Relaxed structures: Si0.21875Ge0.78125/Si0.34375Ge0.65625 on Si0.5Ge0.5(001)

Each layer is strained to the substrate's lattice, and an alloy is one quasirandom cell.

A superlattice of the two layers (Ge69Si27), relaxed in r2SCAN:
96
Lattice="7.8362 0 0 0 7.8362 0 0 0 33.6779" pbc="T T T"
Ge 7.834 0.013 0.726
Ge 0.002 3.904 0.691
Ge 3.917 3.924 0.728
Si 3.919 7.829 0.76
Si 5.861 0.002 2.096
Ge 1.949 3.944 2.141
Ge 5.888 3.914 2.132
Si 1.974 7.813 2.107
Ge 1.935 1.925 3.513
Ge 5.902 1.918 3.527
Si 1.958 5.911 3.496
Ge 5.878 5.916 3.508
Si 0.007 1.941 4.923
Ge 3.913 1.946 4.927
Ge 0.032 5.897 4.907
Ge 3.886 5.893 4.912
Ge 0.033 0.026 6.343
Ge 0.005 3.894 6.304
Ge 3.913 3.917 6.334
Ge 3.887 0.003 6.372
Si 1.951 0.009 7.758
Ge 5.886 0.006 7.752
Ge 1.954 3.908 7.763
Ge 5.882 3.913 7.758
Ge 1.959 5.913 9.149
Ge 1.936 1.922 9.179
Ge 5.901 1.95 9.206
Ge 5.878 5.887 9.176
Si 0.012 1.943 10.59
Ge 3.907 1.918 10.611
Ge 0.007 5.893 10.586
Ge 3.911 5.919 10.608
Ge 0.008 0.026 12.022
Si 3.911 0.004 12.046
Ge 0.014 3.893 11.961
Ge 3.906 3.916 11.988
Si 5.859 0.011 13.375
Ge 1.953 3.935 13.423
Ge 5.885 3.906 13.383
Si 1.978 7.823 13.411
Ge 1.939 1.934 14.82
Ge 5.899 1.929 14.804
Si 1.961 5.904 14.777
Ge 5.876 5.906 14.761
Ge 3.924 1.958 16.227
Si 7.831 1.953 16.209
Ge 0.022 5.886 16.167
Ge 3.897 5.881 16.183
Ge 0 0.017 17.59
Ge 3.94 3.928 17.643
Ge 7.815 3.904 17.597
Ge 3.918 7.828 17.637
Ge 1.947 3.935 19.045
Si 5.891 3.941 19.026
Ge 1.942 7.818 19.04
Ge 5.894 7.813 19.044
Ge 5.912 1.992 20.431
Si 5.892 5.847 20.399
Si 1.945 5.883 20.421
Ge 1.926 1.951 20.465
Ge 3.926 1.937 21.844
Ge 3.923 5.898 21.77
Ge 7.833 5.871 21.808
Si 7.829 1.963 21.87
Si 7.807 0.007 23.192
Si 0.023 3.909 23.2
Ge 3.892 3.937 23.218
Si 3.948 7.815 23.208
Si 1.928 3.946 24.581
Ge 5.907 3.946 24.582
Ge 1.955 7.808 24.558
Si 5.882 7.806 24.559
Si 5.885 5.904 25.945
Ge 5.881 1.927 25.95
Ge 1.953 1.987 25.957
Si 1.948 5.851 25.95
Ge 3.921 5.87 27.318
Ge 7.831 5.874 27.332
Ge 3.921 1.966 27.38
Ge 7.831 1.961 27.394
Ge 3.952 3.933 28.803
Ge 7.802 3.938 28.813
Ge 0.005 7.816 28.782
Ge 3.911 7.821 28.771
Ge 1.963 3.949 30.215
Si 5.872 3.946 30.227
Ge 1.959 7.804 30.21
Ge 5.875 7.807 30.199
Ge 1.938 1.951 31.617
Ge 5.897 1.974 31.603
Si 1.968 5.883 31.61
Si 5.868 5.864 31.585
Ge 3.917 1.927 33.032
Si 0 1.952 33.002
Ge 3.924 5.908 32.993
Ge 7.83 5.882 32.952
